Relaxed structures: Fm-3m Rh(110) on Pm-3m Sr3BiN(110)

4 cells of Rh(110) on 1 of Sr3BiN(110), with [1-10] along [001]; the film is strained by −2.9% and −2.9% in the plane and +2.5% along its normal. The learned potential PET-MAD placed the film on the substrate, for up to three pairs of terminations. DFT then relaxed up to 6 Å on each side of the interface, with the rest of the substrate held and the rest of the film rigid, and the same atoms of each slab alone.

The interface (Bi6N6Rh36Sr18), relaxed in r2SCAN+rVV10:
66
Lattice="5.2091 0 0 0 7.3668 0 0 0 48" pbc="T T F"
Sr 2.605 2.093 7.304
Sr 0.003 7.148 8.627
N 2.601 0.215 8.697
Bi 0.001 3.574 8.835
Sr 2.607 5.397 10.363
Sr 2.605 1.712 10.713
Bi 0 0 12.39
Sr 0 3.683 12.39
N 2.605 3.683 12.39
Sr 2.605 1.842 14.232
Sr 2.605 5.525 14.232
Sr 0 0 16.073
N 2.605 0 16.073
Bi 0 3.683 16.073
Sr 2.605 1.842 17.915
Sr 2.605 5.525 17.915
Bi 0 0 19.757
Sr 0 3.683 19.757
N 2.605 3.683 19.757
Sr 2.605 1.842 21.599
Sr 2.605 5.525 21.599
Sr 0.002 0.028 23.423
Bi 5.201 3.652 23.425
N 2.614 7.356 23.439
Sr 2.565 5.43 25.131
Sr 2.617 1.678 25.394
N 2.557 3.761 26.986
Bi 0.224 7.311 27.025
Sr 5.066 3.457 27.194
Rh 2.171 3.069 28.685
Sr 2.999 5.947 28.693
Rh 0.667 1.134 29.697
Rh 3.293 1.274 29.987
Rh 0.609 4.944 29.958
Rh 1.925 3.089 31.224
Rh 4.524 3.123 31.24
Rh 1.921 6.788 31.315
Rh 4.549 6.771 31.296
Rh 0.625 1.276 32.6
Rh 3.231 1.275 32.639
Rh 0.637 4.917 32.641
Rh 3.23 4.931 32.587
Rh 1.928 3.096 34.009
Rh 4.53 3.096 33.996
Rh 1.933 6.784 33.997
Rh 4.534 6.79 33.982
Rh 0.628 1.257 35.37
Rh 3.233 1.257 35.37
Rh 0.628 4.94 35.37
Rh 3.233 4.94 35.37
Rh 1.931 3.099 36.693
Rh 4.536 3.099 36.693
Rh 1.931 6.782 36.693
Rh 4.536 6.782 36.693
Rh 0.629 1.258 38.083
Rh 3.233 1.258 38.083
Rh 0.629 4.941 38.083
Rh 3.233 4.941 38.083
Rh 1.932 3.099 39.469
Rh 4.536 3.099 39.469
Rh 1.932 6.782 39.469
Rh 4.536 6.782 39.469
Rh 0.633 1.255 40.731
Rh 3.238 1.255 40.731
Rh 0.633 4.938 40.731
Rh 3.238 4.938 40.731

The strained slab of Fm-3m Rh(110) alone (Rh36), relaxed in r2SCAN+rVV10:
36
Lattice="5.2091 0 0 0 7.3668 0 0 0 24" pbc="T T F"
Rh 0.625 1.262 6.629
Rh 3.23 1.262 6.629
Rh 0.625 4.945 6.629
Rh 3.23 4.945 6.629
Rh 1.928 3.104 7.904
Rh 4.532 3.104 7.904
Rh 1.928 6.787 7.904
Rh 4.532 6.787 7.904
Rh 0.625 1.262 9.281
Rh 3.229 1.262 9.281
Rh 0.625 4.946 9.281
Rh 3.229 4.946 9.281
Rh 1.927 3.104 10.66
Rh 4.531 3.104 10.66
Rh 1.927 6.787 10.66
Rh 4.531 6.787 10.66
Rh 0.624 1.262 12.011
Rh 3.229 1.262 12.011
Rh 0.624 4.946 12.011
Rh 3.229 4.946 12.011
Rh 1.927 3.104 13.335
Rh 4.532 3.104 13.335
Rh 1.927 6.788 13.335
Rh 4.532 6.788 13.335
Rh 0.625 1.263 14.725
Rh 3.229 1.263 14.725
Rh 0.625 4.946 14.725
Rh 3.229 4.946 14.725
Rh 1.928 3.104 16.111
Rh 4.532 3.104 16.111
Rh 1.928 6.787 16.111
Rh 4.532 6.787 16.111
Rh 0.629 1.26 17.372
Rh 3.233 1.26 17.372
Rh 0.629 4.944 17.372
Rh 3.233 4.944 17.372
